Relaxed surfaces of MgMn2B4 (Immm)

Miller indices refer to the conventional cell with roughly a = 3.0 Å, b = 3.2 Å, c = 12.9 Å. A slab's termination, or an adsorbate's site, needn't be the most stable one. Unless it was free, the lattice is the bulk crystal's, which may come from another functional.

A (112) slab (40 B, 10 Mg and 20 Mn atoms), relaxed in r2SCAN:
70
Lattice="4.3996 0 0 -0.3361 13.6229 0 0 0 23.5073" pbc="T T F"
B 1.475 0.057 7.3
B 1.307 6.869 7.3
Mn 3.69 0.488 7.406
B 0.343 3.798 7.424
Mg 2.516 4.662 7.361
Mn 3.522 7.299 7.406
B 0.175 10.609 7.424
Mg 2.348 11.473 7.361
B 0.332 5.5 7.707
B 0.164 12.312 7.707
Mn 1.478 2.054 7.929
Mn 1.31 8.866 7.929
B 3.721 2.604 8.041
B 3.553 9.416 8.041
B 3.717 6.06 9.215
B 3.549 12.872 9.215
B 2.689 3.144 9.368
Mn 1.497 6.595 9.419
B 2.521 9.956 9.368
Mn 1.328 13.406 9.419
Mg 0.5 4.001 9.706
Mg 0.332 10.812 9.706
Mn 3.867 1.362 9.964
B 2.703 4.848 9.953
Mn 3.699 8.173 9.964
B 2.535 11.66 9.953
B 1.679 1.864 10.132
B 1.511 8.675 10.132
B 1.694 5.39 11.306
B 1.526 12.202 11.306
B 0.673 2.416 11.462
Mn 3.896 5.898 11.475
B 0.504 9.227 11.462
Mn 3.728 12.71 11.475
Mg 2.872 3.28 11.754
Mg 2.704 10.091 11.754
Mn 1.848 0.662 12.032
B 0.672 4.144 12.045
Mn 1.68 7.473 12.032
B 0.504 10.955 12.045
B 4.05 1.17 12.201
B 3.882 7.981 12.201
B 4.065 4.696 13.375
B 3.897 11.508 13.375
Mn 1.877 5.198 13.543
Mn 1.709 12.01 13.543
B 3.041 1.712 13.554
B 2.873 8.523 13.554
Mg 0.845 2.559 13.801
Mg 0.677 9.371 13.801
B 3.055 3.416 14.14
Mn 4.08 6.776 14.088
B 2.887 10.227 14.14
Mn 3.911 13.588 14.088
B 2.027 0.5 14.292
B 1.859 7.311 14.292
B 2.023 3.956 15.467
B 1.855 10.767 15.467
Mn 4.266 4.506 15.579
Mn 4.098 11.317 15.579
B 1.012 1.06 15.801
B 0.844 7.871 15.801
Mg 3.228 1.898 16.147
B 1.001 2.762 16.084
Mn 2.054 6.072 16.102
Mg 3.06 8.71 16.147
B 0.833 9.574 16.084
Mn 1.886 12.883 16.102
B -0.13 6.503 16.207
B -0.298 13.314 16.207

A (110) slab (40 B, 10 Mg and 20 Mn atoms), relaxed in r2SCAN:
70
Lattice="4.3996 0 0 0 12.8973 0 0 0 25.2869" pbc="T T F"
Mg 0.146 6.449 7.048
B 2.351 5.629 7.303
B 2.35 7.268 7.303
B 3.495 2.042 8.349
Mn 1.306 2.478 8.281
Mn 3.499 4.116 8.324
B 1.33 4.636 8.301
B 1.329 8.26 8.301
Mn 3.498 8.781 8.326
Mn 1.304 10.418 8.28
B 3.495 10.854 8.347
Mg 0.296 12.896 9.026
B 2.527 0.9 9.178
B 2.526 11.995 9.177
B 0.331 5.556 9.407
B 0.33 7.34 9.407
Mg 2.523 6.448 9.473
B 1.525 1.83 10.398
B 1.525 11.067 10.397
Mn 3.709 2.413 10.458
Mn 1.504 4.078 10.51
B 3.713 4.605 10.507
B 3.713 8.292 10.507
Mn 1.504 8.819 10.511
Mn 3.71 10.484 10.458
Mg 2.703 0 11.431
B 0.499 0.9 11.466
B 0.499 11.997 11.467
B 2.705 5.543 11.62
Mg 0.497 6.448 11.622
B 2.705 7.354 11.62
B 3.891 1.851 12.591
Mn 1.696 2.384 12.6
Mn 1.696 10.513 12.6
B 3.891 11.046 12.591
Mn 3.88 4.064 12.687
B 1.685 4.597 12.695
B 1.685 8.3 12.696
Mn 3.88 8.833 12.687
Mg 0.679 0 13.665
B 2.871 0.905 13.667
B 2.871 11.992 13.667
B 0.678 5.549 13.82
B 0.677 7.349 13.82
Mg 2.873 6.449 13.856
B 1.863 1.844 14.78
Mn 4.072 2.371 14.776
Mn 1.867 4.036 14.829
Mn 1.866 8.862 14.829
Mn 4.072 10.527 14.776
B 1.863 11.054 14.779
B 4.051 4.618 14.889
B 4.051 8.279 14.89
Mg 3.053 0 15.814
B 0.846 0.893 15.88
B 0.846 12.006 15.879
B 3.049 5.549 16.109
B 3.05 7.351 16.109
Mg 0.881 6.45 16.261
B 2.081 4.407 16.938
B 2.081 8.492 16.94
B 4.246 1.813 16.986
Mn 2.077 2.333 16.963
Mn 4.27 3.971 17.006
Mn 4.272 8.928 17.007
Mn 2.078 10.565 16.961
B 4.248 11.086 16.986
B 3.225 0.82 17.984
B 3.226 12.078 17.984
Mg 1.03 0 18.239

A (001) slab (16 B, 4 Mg and 8 Mn atoms), relaxed in r2SCAN:
28
Lattice="4.3996 0 0 0.3361 4.3867 0 0 0 27.2173" pbc="T T F"
Mg 2.2 0 7.167
B 0 0 8.237
B 2.368 2.193 8.237
B 3.402 1.114 8.991
B 1.333 3.273 8.991
Mn 1.164 1.119 9.544
Mn 3.572 3.268 9.544
Mn 3.382 1.095 11.215
Mn 1.353 3.291 11.215
B 1.183 1.098 11.755
B 3.553 3.289 11.755
B 2.2 0 12.694
B 0.168 2.193 12.697
Mg 0 0 13.608
Mg 2.368 2.193 13.608
B 2.2 0 14.52
B 0.168 2.193 14.523
B 1.185 1.095 15.462
B 3.551 3.291 15.462
Mn 3.385 1.098 16.002
Mn 1.35 3.289 16.002
Mn 1.204 1.075 17.673
Mn 3.532 3.312 17.673
B 3.365 1.08 18.227
B 1.37 3.307 18.227
B 0 0 18.981
B 2.368 2.193 18.981
Mg 0.168 2.193 20.05

A (011) slab (32 B, 8 Mg and 16 Mn atoms), relaxed in r2SCAN:
56
Lattice="2.9898 0 0 0 13.295 0 0 0 26.4003" pbc="T T F"
B 0 5.322 7.244
B 1.495 11.97 7.244
B 1.495 5.919 7.541
B 0 12.566 7.541
Mn 1.495 3.977 8.084
Mn 0 10.625 8.084
Mg 0 1.57 8.286
Mg 1.495 8.217 8.286
Mn 0 5.942 9.247
Mn 1.495 12.589 9.247
B 0 3.746 9.664
B 1.495 10.394 9.664
B 1.495 2.808 9.828
B 0 9.455 9.828
B 1.495 1.113 10.275
B 0 7.76 10.275
B 0 0.197 10.572
B 1.495 6.844 10.572
Mn 1.495 4.693 11.082
Mn 0 11.341 11.082
Mg 0 2.361 11.642
Mg 1.495 9.008 11.642
Mn 1.495 0.026 12.211
Mn 0 6.674 12.211
B 0 4.546 12.763
B 1.495 11.193 12.763
B 1.495 3.623 12.983
B 0 10.271 12.983
B 1.495 1.862 13.418
B 0 8.509 13.418
B 0 0.939 13.637
B 1.495 7.587 13.637
Mn 1.495 5.459 14.189
Mn 0 12.106 14.189
Mg 0 3.124 14.758
Mg 1.495 9.772 14.758
Mn 1.495 0.792 15.318
Mn 0 7.439 15.318
B 0 5.288 15.828
B 1.495 11.936 15.828
B 1.495 4.372 16.125
B 0 11.02 16.125
B 1.495 2.677 16.572
B 0 9.325 16.572
B 0 1.739 16.737
B 1.495 8.386 16.737
Mn 1.495 6.191 17.153
Mn 0 12.838 17.153
Mg 0 3.915 18.115
Mg 1.495 10.563 18.115
Mn 1.495 1.508 18.316
Mn 0 8.155 18.316
B 0 6.214 18.859
B 1.495 12.861 18.859
B 0 0.163 19.156
B 1.495 6.81 19.156
